Relaxed point defects in CuNbO4 (I41md)

Each is one defect in a periodic cell, named by the atoms that it adds and removes. Nearby atoms may have rearranged, and its site needn't be the most stable one. Unless it was free, the lattice is the bulk crystal's, which may come from another functional.

One O vacancy (Cu16Nb16O63), relaxed in r2SCAN:
95
Lattice="6.5807 -6.5807 5.973 6.5807 6.5807 5.973 -6.5807 6.5807 5.973" pbc="T T T"
O 1.275 0.065 1.483
O 3.292 -1.34 2.998
O 0 2.004 2.968
Cu 3.286 3.251 2.988
O 4.653 -3.331 4.525
O 1.322 0.036 4.474
Cu 3.322 -0.005 4.476
O -2.008 3.244 4.499
Nb 0 3.238 4.477
O 2.008 3.244 4.499
O 4.593 3.292 4.503
O 0 4.585 5.946
O 6.581 -2.137 5.997
O 3.3 -1.296 5.986
Cu 0 0.015 5.993
O 3.326 1.269 5.988
O 0 1.982 5.993
O 6.581 1.978 5.972
Nb 3.293 3.217 6.027
O -3.295 5.28 5.995
O 3.295 5.28 5.995
Cu 0 6.555 5.972
Cu 6.581 6.557 5.983
O 6.581 4.504 6.069
O 4.637 -3.322 7.439
Cu 0 3.292 7.395
Cu 6.581 -3.288 7.476
Nb 3.304 -0.089 7.539
O 1.291 0.019 7.51
O 5.299 -0.018 7.491
O 7.863 -0.018 7.491
Cu 6.581 3.238 7.495
O -1.983 3.277 7.46
O 1.983 3.277 7.46
O 4.593 3.272 7.482
Nb -3.336 6.495 7.528
Nb 3.336 6.495 7.528
O -1.304 6.597 7.481
O 1.304 6.597 7.481
O 5.305 6.646 7.456
O 0 4.686 8.805
O 3.286 1.289 8.948
Nb 0 6.808 8.941
O -3.263 7.87 8.942
O 3.263 7.87 8.942
O 0 8.673 8.939
O 3.301 -1.334 8.985
O 9.861 -1.334 8.985
Nb 6.581 -0.005 9.045
O 6.581 2.025 8.994
O 0 2.064 9.026
Cu 3.282 3.239 8.966
O 6.581 4.599 8.981
O 3.289 5.241 8.971
Cu 3.295 9.832 8.961
O 6.581 -1.925 9.139
Nb 0 0.107 9.052
Nb 6.581 6.538 9.052
Nb 0 3.626 10.276
O -1.268 6.528 10.431
O 1.268 6.528 10.431
Cu 3.259 6.575 10.449
O 5.259 6.616 10.447
Cu 3.289 0.009 10.466
Cu 9.872 0.009 10.466
O 1.291 0.05 10.501
O 5.266 0.063 10.473
O 7.895 0.063 10.473
O 1.927 3.25 10.498
Nb 6.581 3.248 10.534
O 4.569 3.286 10.474
O 8.592 3.286 10.474
O 1.987 9.873 10.476
Nb 0 10.001 10.537
O 6.581 4.637 11.921
Cu 0 6.606 11.938
O 3.302 1.287 11.969
O 9.859 1.287 11.969
O 6.581 2.007 11.981
Nb 3.289 3.233 12.022
Nb 9.872 3.233 12.022
O 3.281 5.285 11.959
O 3.255 7.849 11.961
Nb 3.288 9.797 12
O 1.943 3.258 13.412
O 4.593 3.328 13.44
O 8.568 3.328 13.44
Cu 6.581 3.388 13.429
Nb 3.277 6.492 13.512
O 5.29 6.6 13.483
O 1.987 9.853 13.455
O 3.295 7.87 14.921
Cu 3.299 9.819 14.939
O 6.581 4.641 14.977
O 5.29 6.631 16.474
